Relaxed surfaces of MgSn3Pt2 (P42/mcm)

Miller indices refer to the conventional cell with roughly a = 6.4 Å, c = 6.5 Å. A slab's termination, or an adsorbate's site, needn't be the most stable one. Unless it was free, the lattice is the bulk crystal's, which may come from another functional.

A (111) slab with O added as an adsorbate (6 Mg, 1 O, 12 Pt and 18 Sn atoms), relaxed in RPBE with the first 20 atoms held:
37
Lattice="9.1655 0 0 4.5827 8.0061 0 0 0 23.7143" pbc="T T F"
Sn 4.583 6.759 5.79
Sn 2.341 2.672 5.947
Sn 6.824 2.672 5.947
Mg 9.165 6.764 6.286
Pt 9.165 4.037 6.883
Pt 4.583 4.053 6.88
Pt 2.261 0.053 6.956
Pt 6.905 0.053 6.956
Sn 9.165 1.405 7.744
Sn 6.822 5.388 7.742
Sn 11.509 5.388 7.742
Mg 4.583 1.433 7.835
Sn 9.165 4.119 9.627
Sn 2.284 0.089 9.718
Sn 6.881 0.089 9.718
Mg 4.583 4.115 9.655
Pt 4.583 1.443 10.639
Pt 9.165 1.453 10.575
Pt 6.864 5.451 10.607
Pt 11.467 5.451 10.607
Sn 2.317 2.814 11.532
Sn 6.858 2.808 11.498
Mg 4.564 6.809 11.572
Sn 9.172 6.769 11.562
Sn 4.549 1.449 13.444
Sn 6.774 5.543 13.432
Mg 9.098 1.479 13.456
Sn 11.495 5.506 13.489
Pt 6.674 2.88 14.23
Pt 9.152 6.834 14.322
Pt 4.547 6.877 14.335
Pt 2.47 2.78 14.352
O 9.59 2.564 15.021
Mg 8.957 4.338 15.137
Sn 2.267 0.105 15.348
Sn 6.845 0.211 15.279
Sn 4.567 4.17 15.455

A (111) slab with O added as an adsorbate (6 Mg, 1 O, 12 Pt and 18 Sn atoms), relaxed in RPBE with the first 20 atoms held:
37
Lattice="9.1655 0 0 4.5827 8.0061 0 0 0 23.7143" pbc="T T F"
Sn 4.583 6.759 5.79
Sn 2.341 2.672 5.947
Sn 6.824 2.672 5.947
Mg 9.165 6.764 6.286
Pt 9.165 4.037 6.883
Pt 4.583 4.053 6.88
Pt 2.261 0.053 6.956
Pt 6.905 0.053 6.956
Sn 9.165 1.405 7.744
Sn 6.822 5.388 7.742
Sn 11.509 5.388 7.742
Mg 4.583 1.433 7.835
Sn 9.165 4.119 9.627
Sn 2.284 0.089 9.718
Sn 6.881 0.089 9.718
Mg 4.583 4.115 9.655
Pt 4.583 1.443 10.639
Pt 9.165 1.453 10.575
Pt 6.864 5.451 10.607
Pt 11.467 5.451 10.607
Sn 2.31 2.814 11.517
Sn 6.856 2.814 11.517
Mg 4.583 6.787 11.56
Sn 9.165 6.78 11.563
Mg 9.165 1.422 13.375
Sn 4.583 1.526 13.462
Sn 6.812 5.531 13.461
Sn 11.519 5.531 13.461
Pt 2.408 2.833 14.307
Pt 6.757 2.833 14.307
Pt 4.583 6.866 14.328
Pt 9.165 6.907 14.314
O 9.165 2.591 14.925
Mg 9.165 4.452 15.144
Sn 2.276 0.173 15.302
Sn 6.889 0.173 15.302
Sn 4.583 4.142 15.444

A (111) slab with O added as an adsorbate (6 Mg, 1 O, 12 Pt and 18 Sn atoms), relaxed in RPBE with the first 20 atoms held:
37
Lattice="9.1655 0 0 4.5827 8.0061 0 0 0 23.7143" pbc="T T F"
Sn 4.583 6.759 5.79
Sn 2.341 2.672 5.947
Sn 6.824 2.672 5.947
Mg 9.165 6.764 6.286
Pt 9.165 4.037 6.883
Pt 4.583 4.053 6.88
Pt 2.261 0.053 6.956
Pt 6.905 0.053 6.956
Sn 9.165 1.405 7.744
Sn 6.822 5.388 7.742
Sn 11.509 5.388 7.742
Mg 4.583 1.433 7.835
Sn 9.165 4.119 9.627
Sn 2.284 0.089 9.718
Sn 6.881 0.089 9.718
Mg 4.583 4.115 9.655
Pt 4.583 1.443 10.639
Pt 9.165 1.453 10.575
Pt 6.864 5.451 10.607
Pt 11.467 5.451 10.607
Sn 2.342 2.834 11.501
Sn 6.841 2.795 11.525
Sn 9.165 6.753 11.521
Mg 4.561 6.807 11.552
Mg 9.338 1.455 13.362
Sn 6.729 5.486 13.426
Sn 4.636 1.315 13.512
Sn 11.5 5.6 13.513
Pt 2.511 2.874 14.206
Pt 9.039 6.668 14.241
Pt 6.572 2.902 14.304
Pt 4.576 6.89 14.345
Mg 9.271 4.129 15.026
O 8.748 2.275 15.126
Sn 2.319 0.15 15.32
Sn 4.524 4.205 15.515
Sn 7.446 0.596 15.691

A (111) slab (6 Mg, 12 Pt and 18 Sn atoms), relaxed in RPBE with the first 20 atoms held:
36
Lattice="9.1655 0 0 4.5827 8.0061 0 0 0 23.7143" pbc="T T F"
Sn 4.583 6.759 5.79
Sn 2.341 2.672 5.947
Sn 6.824 2.672 5.947
Mg 9.165 6.764 6.286
Pt 9.165 4.037 6.883
Pt 4.583 4.053 6.88
Pt 2.261 0.053 6.956
Pt 6.905 0.053 6.956
Sn 9.165 1.405 7.744
Sn 6.822 5.388 7.742
Sn 11.509 5.388 7.742
Mg 4.583 1.433 7.835
Sn 9.165 4.119 9.627
Sn 2.284 0.089 9.718
Sn 6.881 0.089 9.718
Mg 4.583 4.115 9.655
Pt 4.583 1.443 10.639
Pt 9.165 1.453 10.575
Pt 6.864 5.451 10.607
Pt 11.467 5.451 10.607
Sn 2.298 2.807 11.516
Sn 6.868 2.808 11.517
Mg 4.583 6.79 11.575
Sn 9.166 6.781 11.607
Mg 9.167 1.459 13.381
Sn 4.586 1.482 13.48
Sn 6.827 5.519 13.488
Sn 11.507 5.519 13.489
Pt 2.33 2.843 14.271
Pt 6.842 2.844 14.272
Pt 4.584 6.857 14.331
Pt 9.166 6.859 14.351
Mg 9.169 4.134 14.922
Sn 2.243 0.222 15.284
Sn 6.926 0.223 15.282
Sn 4.586 4.145 15.432

A (111) slab with CO added as an adsorbate (1 C, 6 Mg, 1 O, 12 Pt and 18 Sn atoms), relaxed in RPBE with the first 20 atoms held:
38
Lattice="9.1655 0 0 4.5827 8.0061 0 0 0 23.7143" pbc="T T F"
Sn 4.583 6.759 5.79
Sn 2.341 2.672 5.947
Sn 6.824 2.672 5.947
Mg 9.165 6.764 6.286
Pt 9.165 4.037 6.883
Pt 4.583 4.053 6.88
Pt 2.261 0.053 6.956
Pt 6.905 0.053 6.956
Sn 9.165 1.405 7.744
Sn 6.822 5.388 7.742
Sn 11.509 5.388 7.742
Mg 4.583 1.433 7.835
Sn 9.165 4.119 9.627
Sn 2.284 0.089 9.718
Sn 6.881 0.089 9.718
Mg 4.583 4.115 9.655
Pt 4.583 1.443 10.639
Pt 9.165 1.453 10.575
Pt 6.864 5.451 10.607
Pt 11.467 5.451 10.607
Sn 2.312 2.798 11.493
Sn 6.854 2.798 11.493
Mg 4.583 6.783 11.548
Sn 9.165 6.776 11.747
Mg 9.166 1.454 13.282
Sn 4.583 1.392 13.526
Sn 6.8 5.522 13.485
Sn 11.53 5.522 13.485
Pt 2.341 2.846 14.232
Pt 6.825 2.846 14.232
Pt 4.582 6.871 14.315
Pt 9.165 6.774 14.668
Mg 9.165 4.022 14.88
Sn 2.069 0.346 15.357
Sn 7.097 0.346 15.357
Sn 4.582 4.139 15.457
C 9.165 6.458 16.54
O 9.165 6.299 17.696
